Relaxed structures: amorphous Sn40In27Zr26W7 oxide

A learned potential made each cell by melting and quenching, and DFT then relaxed it at 0 K.

A cell of the glass, with its volume free (In10O67Sn14W2Zr9), relaxed in r2SCAN+rVV10:
102
Lattice="10.964 0 0 0 10.964 0 0 0 10.964" pbc="T T T"
O 3.687 2.572 0.332
O 2.944 9.004 0.597
In 6.896 10.809 0.557
Sn 2.597 4.223 0.664
O 3.409 6.096 0.691
O 9.601 6.138 0.813
O 4.608 0.127 0.924
In 0.892 9.4 1.027
O 6.659 6.659 1.056
Zr 10.34 4.031 1.171
W 6.679 4.757 1.342
O 1.124 2.978 1.427
O 8.795 0.38 1.599
O 6.565 1.693 1.74
O 10.005 8.825 1.67
O 8.202 3.871 1.808
O 1.094 7.304 1.845
O 1.678 0.074 2.006
Sn 4.611 1.883 1.989
O 5.217 3.965 2.003
O 6.948 9.373 2.131
In 3.739 9.899 2.482
O 2.535 4.861 2.619
O 4.557 7.885 2.609
Sn 2.832 6.849 2.662
Sn 10.245 7.03 2.684
Sn 8.208 1.885 2.872
O 10.18 2.429 2.916
Sn 8.796 9.813 2.914
Sn 1.21 1.728 3.059
O 10.317 5.1 3.126
Zr 6.485 7.62 3.078
O 3.147 2.332 3.268
O 6.624 5.634 3.378
O 4.758 0.377 3.568
O 8.541 7.806 3.555
O 2.383 8.813 3.626
O 10.401 10.357 4.136
O 7.972 0.279 4.208
O 7.987 3.159 4.439
In 2.991 4.16 4.531
O 2.962 6.326 4.634
O 0.044 7.654 4.581
O 1.896 0.558 4.738
O 1.12 3.193 4.752
In 10.008 3.84 4.768
O 4.833 3.217 4.978
In 6.507 4.413 5.049
Zr 1.165 9.587 4.952
O 6.118 8.27 5.065
Zr 4.256 1.228 5.372
Sn 9.283 0.123 5.76
O 10.01 1.993 5.857
O 8.816 5.521 6.114
O 4.088 9.985 6.083
O 8.884 9.069 6.247
Sn 9.946 7.264 6.251
O 5.906 1.063 6.402
In 1.039 1.773 6.441
Sn 2.243 6.616 6.47
W 5.19 8.669 6.532
O 0.414 5.727 6.645
O 3.033 4.692 6.698
O 1.483 8.47 6.674
O 0.305 10.681 6.783
O 4.271 7.167 6.882
O 3.015 1.73 6.984
O 6.288 5.082 7.025
O 8.361 0.491 7.49
O 6.363 8.987 7.856
Sn 8.112 4.925 7.975
Zr 4.451 4.956 8.149
Zr 6.481 1.553 8.215
O 8.129 2.985 8.244
O 10.131 8.002 8.174
O 0.34 2.695 8.303
In 8.528 9.581 8.41
O 5.186 3.141 8.476
O 2.179 6.295 8.499
Zr 1.014 9.67 8.511
Zr 0.886 4.647 8.65
O 3.083 8.945 8.805
O 9.929 5.289 8.98
O 7.803 6.545 9.042
O 4.9 0.605 9.123
In 3.304 2.016 9.1
Zr 9.575 1.65 9.203
O 10.334 10.701 9.302
O 2.825 4.031 9.391
O 4.904 6.509 9.43
O 2.126 0.235 9.551
O 7.648 0.706 9.787
Sn 9.773 7.129 10.033
In 2.859 7.321 10.142
Sn 6.467 7.516 10.141
O 0.621 8.273 10.172
Sn 3.887 10.21 10.162
O 8.295 8.612 10.278
O 5.653 9.236 10.541
O 6.625 4.419 10.604
O 0.82 4.878 10.745
O 9.684 2.712 10.8

A cell of the glass, with its volume free (In8O65Sn13W3Zr9), relaxed in r2SCAN+rVV10:
98
Lattice="10.7123 0 0 0 10.7123 0 0 0 10.7123" pbc="T T T"
O 2.787 2.694 0.015
O 7.328 3.882 0.073
O 2.51 10.6 0.231
O 7.745 9.212 0.365
O 5.399 2.53 0.684
Zr 2.926 4.574 0.874
O 6.111 6.986 0.885
Sn 0.427 10.302 0.924
Zr 9.357 2.245 1.062
O 5.259 10.362 1.148
In 3.864 1.303 1.235
O 1.771 6.258 1.417
O 9.33 0.078 1.7
O 0.563 1.587 1.708
O 9.09 7.221 1.751
O 4.616 5.077 2.026
O 7.583 1.763 2.179
O 9.542 3.883 2.243
Zr 7.388 10.389 2.154
In 6.469 3.562 2.343
O 0.913 9.156 2.484
O 2.379 3.618 2.604
W 5.546 6.78 2.626
O 3.948 7.649 2.628
O 7.211 5.426 2.884
O 3.045 0.749 2.999
Sn 9.243 5.718 2.997
Zr 1.922 7.42 3.102
Sn 1.454 2.004 3.385
O 6.488 8.113 3.398
O 5.007 2.874 3.614
O 10.609 7.053 3.854
O 5.831 10.674 3.889
O 8.291 9.865 4.071
In 3.579 4.352 4.275
O 5.129 5.891 4.325
In 10.366 9.408 4.347
Sn 4.357 1.179 4.469
O 2.184 5.9 4.506
O 0.767 0.499 4.643
O 0.326 3.1 4.7
O 2.739 2.465 5.034
O 7.729 3.046 5.018
O 9.544 5.179 5.011
O 1.673 8.328 5.094
Sn 6.597 9.4 5.236
W 9.418 3.349 5.556
O 4.649 8.39 5.764
Zr 0.673 6.581 5.883
O 3.367 0.172 5.983
O 5.402 1.832 6.091
O 7.118 7.68 6.104
Sn 5.286 6.538 6.175
O 10.001 8.414 6.218
Zr 1.373 1.529 6.349
O 4.469 4.435 6.335
O 9.851 1.685 6.373
Zr 6.405 3.419 6.694
In 2.836 8.962 6.733
O 6.885 5.371 6.787
O 1.626 4.993 7.135
O 6.356 10.278 7.061
O 9.231 3.931 7.251
O 10.033 6.159 7.433
Sn 8.188 6.752 7.473
Sn 4.669 0.675 7.561
O 1.129 10.628 7.57
O 3.15 2.155 7.855
O 4.323 6.404 7.933
O 1.398 7.794 7.86
O 7.514 2.376 8.118
O 0.666 2.604 8.104
Sn 10.507 9.167 8.063
O 9.064 10.614 8.149
Zr 3.38 4.39 8.176
Sn 9.479 1.793 8.538
O 3.503 10.034 8.507
O 5.414 3.39 8.562
Zr 0.039 4.695 8.731
O 8.743 8.245 8.716
In 7.298 10.025 9.104
O 7.282 6.283 9.306
O 5.726 8.611 9.291
O 5.538 0.798 9.394
In 1.893 1.322 9.405
O 1.856 4.996 9.681
Sn 5.274 6.695 9.744
W 6.511 2.591 9.889
O 9.729 3.325 9.929
O 10.174 6.194 10.05
O 10.65 0.92 10.13
O 4.305 4.997 10.06
In 1.452 7.151 10.128
O 0.255 8.897 10.164
O 7.92 1.345 10.277
Sn 4.252 9.537 10.325
O 3.493 7.698 10.411
Sn 8.537 7.361 10.619

A cell of the glass, with its volume free (In10O67Sn14W2Zr9), relaxed in r2SCAN+rVV10:
102
Lattice="10.8868 0 0 0 10.8868 0 0 0 10.8868" pbc="T T T"
O 2.844 9.065 0.105
O 8.978 3.498 0.424
O 0.023 0.841 0.62
O 3.393 5.804 0.732
Zr 5.166 4.841 0.856
Zr 9.139 9.205 0.95
Zr 7.49 2.171 0.989
O 6.66 6.472 1.037
O 7.73 0.01 1.121
Zr 1.293 10.153 1.194
Sn 3.514 1.789 1.34
In 8.548 5.33 1.341
O 9.702 7.15 1.32
In 10.737 2.787 1.399
O 5.44 1.126 1.636
In 3.54 7.737 1.617
O 1.501 8.185 1.91
O 5.42 8.784 2.027
O 1.782 2.489 2.243
O 6.771 3.956 2.179
O 4.139 3.474 2.444
O 0.244 4.739 2.404
O 10.418 9.872 2.399
O 2.826 0.017 2.505
O 8.969 2.161 2.602
Sn 0.38 6.74 2.563
Zr 6.323 10.413 2.619
O 7.987 8.873 2.717
O 5.059 5.888 3.113
In 6.697 7.264 3.099
Sn 2.216 4.062 3.367
O 8.282 5.913 3.371
O 2.254 6.031 3.434
O 3.498 8.312 3.755
Sn 5.721 3.984 3.9
O 10.528 7.724 4.135
Sn 9.392 9.507 4.162
O 7.726 10.804 4.294
O 6.573 2.217 4.367
Sn 3.179 10.218 4.359
Sn 8.767 1.831 4.531
O 5.134 10.668 4.486
O 10.318 0.462 4.689
Sn 3.888 6.582 4.707
O 3.899 4.305 4.869
O 5.771 7.75 4.967
O 1.478 3.427 5.112
O 9.508 3.569 5.247
In 8.62 5.517 5.33
O 1.602 9.506 5.314
O 6.512 4.911 5.505
O 8.509 8.119 5.484
O 2.633 0.987 5.57
Sn 6.225 0.826 5.876
O 2.227 6.834 5.967
In 0.318 7.752 6.069
Sn 0.827 0.257 6.22
O 8.078 1.436 6.417
In 3.268 2.953 6.411
O 10.528 5.78 6.536
Sn 6.848 8.413 6.468
Sn 0.169 3.781 6.587
O 4.399 6.376 6.727
O 10.365 9.661 6.712
O 4.935 1.785 6.998
O 0.158 1.833 7.251
O 6.572 10.194 7.261
O 8.14 5.687 7.358
Zr 6.059 5.219 7.6
W 3.014 7.375 7.629
O 3.831 8.976 7.696
O 1.841 3.878 7.757
O 6.428 7.344 8.03
O 1.317 8.048 7.984
O 6.883 3.463 8.141
O 4.276 4.023 8.135
O 9.807 3.89 8.249
In 8.651 2.155 8.259
O 9.654 7.672 8.294
O 1.561 10.658 8.443
W 9.633 5.859 8.641
Sn 10.646 9.422 8.693
O 9.676 0.316 9.025
Zr 5.348 2.574 9.137
O 3.098 6.449 9.119
O 0.39 5.702 9.382
O 4.889 0.627 9.49
In 0.647 1.399 9.539
Zr 3.5 10.105 9.497
In 6.793 10.411 9.529
Zr 2.353 4.503 9.629
O 5.617 5.617 9.727
O 7.346 1.472 9.756
O 8.457 5.942 10.003
O 5.328 8.963 10.02
Sn 6.56 7.346 10.063
O 7.995 8.782 10.155
O 0.981 3.261 10.398
O 3.738 3.232 10.63
O 10.867 9.204 10.652
O 2.545 0.685 10.807
O 6.181 3.321 10.839

A cell of the glass, with its volume free (In10O67Sn14W2Zr9), relaxed in r2SCAN+rVV10:
102
Lattice="11.0107 0 0 0 11.0107 0 0 0 11.0107" pbc="T T T"
O 5.598 9.066 0.098
O 0.726 10.04 0.097
O 0.714 6.543 0.196
O 4.68 3.25 0.273
O 6.639 5.269 0.438
Sn 5.921 1.678 0.621
O 2.7 8.168 0.576
O 9.849 8.197 0.587
Zr 3.817 9.966 0.779
O 9.446 5.521 0.85
Zr 0.505 4.517 1.246
O 9.978 0.721 1.335
Sn 1.001 0.831 1.398
O 7.102 7.558 1.429
Sn 0.837 8.365 1.434
O 5.697 0.139 1.849
O 2.774 0.18 1.885
O 6.989 2.883 1.873
Sn 5.469 4.468 1.865
O 4.404 6.129 1.872
O 8.471 9.852 1.929
O 1.375 2.749 2.032
Sn 8.918 7.039 2.031
Sn 6.494 9.333 2.156
O 4.588 8.863 2.613
O 1.777 5.381 2.736
O 0.327 10.055 2.663
O 4.589 2.893 2.917
O 10.762 7.31 2.89
W 9.46 0.038 3.146
O 10.266 4.398 3.07
O 2.121 8.188 3.125
O 7.911 0.789 3.535
Zr 3.79 7.125 3.459
O 10.498 1.472 3.619
In 2.714 3.355 3.642
O 6.343 4.545 3.778
O 8.5 6.697 3.876
Zr 6.525 2.353 3.983
Sn 0.361 5.724 4.191
O 6.837 9.162 4.155
O 3.83 5.17 4.523
In 0.855 9.005 4.519
Sn 10.015 3.153 4.68
O 5.687 6.852 4.699
O 9.857 10.034 4.676
O 5.539 0.72 4.97
O 8.115 2.841 5.043
O 1.162 3.981 4.958
O 3.017 2.066 5.44
Zr 7.593 7.492 5.351
Sn 5.35 9.79 5.437
W 5.458 5.12 5.476
O 1.006 7.07 5.455
O 3.849 8.426 5.506
O 9.926 4.915 5.748
O 5.592 3.265 5.834
O 10.828 2.067 6.135
O 7.224 5.609 6.361
In 10.598 0.103 6.547
O 0.905 9.494 6.575
Zr 4.595 1.624 6.685
In 1.654 2.885 6.741
O 9.126 7.817 6.697
O 6.748 8.99 6.686
O 4.544 5.66 6.962
O 4.328 10.579 7.115
O 8.685 10.914 7.215
In 0.202 7.541 7.319
Sn 8.886 4.838 7.464
In 3.898 7.559 7.492
O 6.139 1.094 8.011
O 0.905 0.787 8.114
Sn 8.299 9.08 8.073
O 3.671 2.589 8.189
O 9.199 2.876 8.151
O 10.484 5.872 8.293
Sn 8.01 1.241 8.631
O 1.297 3.551 8.628
O 2.056 7.499 8.57
O 5.398 8.287 8.7
O 10.314 8.925 8.911
In 1.35 9.973 9.047
Zr 5.244 10.295 8.999
Sn 10.966 2.257 9.33
O 8.104 5.149 9.257
O 7.891 7.722 9.535
O 7.478 10.36 9.53
O 9.706 0.755 9.655
O 3.307 9.874 9.658
O 4.392 6.224 9.858
In 9.712 6.694 10.017
Zr 3.072 2.885 10.054
O 7.375 2.146 10.342
Sn 2.558 6.522 10.388
O 4.62 0.678 10.495
Zr 6.131 7.125 10.458
O 1.57 1.624 10.582
O 10.361 3.381 10.909
O 2.244 4.551 10.919
In 9.443 10.15 10.92
In 8.233 3.94 10.996

A cell of the glass, with its volume free (In8O67Sn14W3Zr9), relaxed in r2SCAN+rVV10:
101
Lattice="10.8904 0 0 0 10.8904 0 0 0 10.8904" pbc="T T T"
O 10.295 0.175 0.007
O 6.872 2.293 0.106
O 2.838 9.721 0.443
O 7.625 10.457 0.416
O 9.792 5.352 0.62
Sn 2.522 6.248 0.556
W 0.945 10.111 0.613
Sn 8.68 1.348 0.686
O 5.716 8.834 0.655
O 6.572 5.762 0.752
Sn 5.155 1.848 1.105
O 0.316 8.709 1.453
O 8.144 7.645 1.638
O 0.215 3.079 1.66
O 8.657 2.987 1.834
O 1.278 0.328 1.982
Sn 4.165 9.02 1.996
O 1.279 5.497 2.133
O 2.98 7.434 2.07
O 3.62 2.504 2.16
Sn 7.407 9.465 2.202
O 8.578 0.315 2.509
Zr 9.85 4.632 2.567
W 6.453 6.123 2.588
O 5.547 10.503 2.567
In 1.904 3.478 2.739
O 5.081 5.02 2.775
O 6.068 2.22 2.882
O 5.743 7.813 2.865
O 7.942 5.216 3.015
In 1.077 7.388 3.234
In 8.085 2.073 3.634
O 3.06 9.62 3.61
O 10.332 6.19 3.83
Zr 4.65 3.301 4.001
Zr 1.4 0.035 4.061
O 7.764 9.109 4.153
O 1.327 2.076 4.253
O 9.565 3.374 4.338
O 0.385 9.13 4.266
O 2.933 4.301 4.397
In 5.446 0.13 4.624
O 3.859 1.502 4.7
O 6.56 6.299 4.81
O 10.372 0.556 4.885
O 2.385 7.006 4.86
O 7.341 0.936 5.158
In 9.461 9.688 5.3
O 5.981 3.52 5.411
O 5.058 9.075 5.39
Sn 3.124 8.643 5.628
Sn 10.765 2.413 5.67
Sn 6.793 8.086 5.661
In 9.924 5.904 5.794
O 2.387 10.484 5.961
O 0.49 4.272 6.122
Zr 2.378 5.275 6.165
O 8.939 7.785 6.246
O 4.292 6.023 6.449
Sn 3.188 1.388 6.64
Zr 6.262 5.075 6.605
O 8.322 4.984 6.67
O 5.188 0.733 6.797
O 0.694 6.759 6.803
O 7.499 9.753 6.776
O 3.175 3.367 7.045
O 1.071 1.498 7.104
Zr 7.083 1.099 7.177
O 9.375 1.972 7.215
O 6.399 7.153 7.443
O 3.007 8.316 7.64
O 9.924 10.133 7.844
O 6.919 2.944 8.145
Sn 8.63 8.641 8.114
In 8.954 3.786 8.229
O 2.511 5.47 8.334
Zr 4.436 6.889 8.414
O 5.242 4.92 8.51
O 3.345 1.193 8.643
Zr 10.788 0.9 8.694
Sn 0.685 6.494 8.73
O 10.735 4.67 8.923
O 5.019 9.066 8.942
O 7.208 0.11 8.976
In 3.14 10.022 9.049
Zr 2.956 3.336 9.125
O 9.687 7.283 9.198
O 7.883 5.092 9.54
O 1.178 10.288 9.536
O 1.236 2.332 9.685
O 7.451 8.344 9.727
O 9.516 2.386 9.936
Sn 6.311 3.933 9.892
W 6.195 9.924 10.083
O 1.356 7.381 10.311
O 4.125 6.667 10.358
O 4.524 3.195 10.494
O 4.993 0.312 10.693
Sn 0.116 3.734 10.68
O 2.071 4.43 10.742
Sn 8.365 6.657 10.75

A cell of the glass, with its volume free (In10O67Sn14W2Zr9), relaxed in r2SCAN+rVV10:
102
Lattice="11.0388 0 0 0 11.0388 0 0 0 11.0388" pbc="T T T"
O 5.088 10.251 0.041
O 5.048 2.261 0.2
O 5.978 7.441 0.236
O 10.553 5.322 0.4
Sn 9.268 6.935 0.448
O 2.526 9.148 0.416
O 9.718 10.553 0.384
Zr 6.772 9.198 0.541
O 3.999 5.008 0.661
W 1.677 7.6 0.738
O 10.964 8.006 0.84
Sn 9.231 3.883 0.901
O 10.532 2.257 0.97
O 2.083 3.008 0.977
O 7.933 5.516 1.098
Sn 5.898 5.711 1.145
O 7.842 2.346 1.209
Sn 4.006 3.13 1.598
O 8.348 8.172 1.729
In 3.793 10.228 1.666
O 7.447 10.777 1.76
Zr 9.267 0.756 1.867
O 2.391 6.908 2.197
O 3.34 1.072 2.336
O 5.803 4.012 2.327
In 1.233 1.968 2.526
O 5.429 9.26 2.587
O 0.031 0.223 2.74
O 9.067 3.842 3
O 5.259 6.468 2.957
Sn 7.273 2.879 3.161
O 5.711 1.542 3.381
O 2.706 9.477 3.353
O 3.231 3.245 3.518
Sn 6.518 10.662 3.553
O 8.373 1.212 3.794
In 3.843 7.801 3.788
O 10.993 8.263 3.831
In 8.928 7.991 3.93
O 0.673 3.204 4.052
Zr 0.91 9.964 4.147
Sn 3.908 1.321 4.39
O 8.019 6.2 4.361
O 8.098 9.835 4.421
O 1.989 0.838 4.648
Zr 6.041 5.793 4.735
Sn 2.283 4.647 4.779
O 7.083 3.839 4.936
O 0.205 5.451 5.025
O 2.482 6.639 5.019
O 5.061 10.692 5.036
In 9.326 4.612 5.079
O 4.447 4.534 5.346
O 5.265 7.575 5.38
O 10.675 0.126 5.459
Sn 0.573 2.009 5.668
Sn 8.717 0.416 5.796
Sn 0.543 7.224 5.885
O 9.72 2.648 6.033
O 9.614 7.799 6.029
O 6.951 1.452 6.125
O 1.275 9.153 6.065
O 4.227 1.838 6.358
O 1.858 3.541 6.393
Zr 5.799 3.343 6.552
O 6.315 5.371 6.9
O 7.668 10.059 6.972
Sn 5.883 11.011 6.995
O 1.413 1.216 7.324
O 9.084 4.797 7.392
In 5.072 7.565 7.43
O 9.488 0.775 7.735
O 0.726 6.804 7.785
In 8.642 8.278 7.773
O 4.773 9.607 7.775
Zr 0.855 10.306 7.771
Sn 2.869 2.594 7.885
O 7.133 3.233 8.116
Zr 9.208 2.817 8.174
O 4.56 3.605 8.274
O 6.935 7.35 8.336
Zr 7.537 5.406 8.628
O 10.175 9.428 8.589
O 3.852 6.704 8.722
O 5.667 0.977 8.767
O 2.259 9.749 8.817
O 10.869 3.36 9.091
In 0.309 5.444 9.189
O 2.198 4.081 9.251
In 3.975 10.699 9.428
O 2.872 1.456 9.544
O 9.188 6.689 9.494
O 0.105 0.478 9.637
W 9.388 10.839 9.643
Sn 3.944 5.042 9.653
O 8.308 1.292 9.812
O 7.954 9.577 9.911
Zr 6.535 2.49 10.022
O 8.433 3.827 10.021
O 6.029 4.77 10.115
In 1.08 2.263 10.363
O 1.862 6.462 10.443
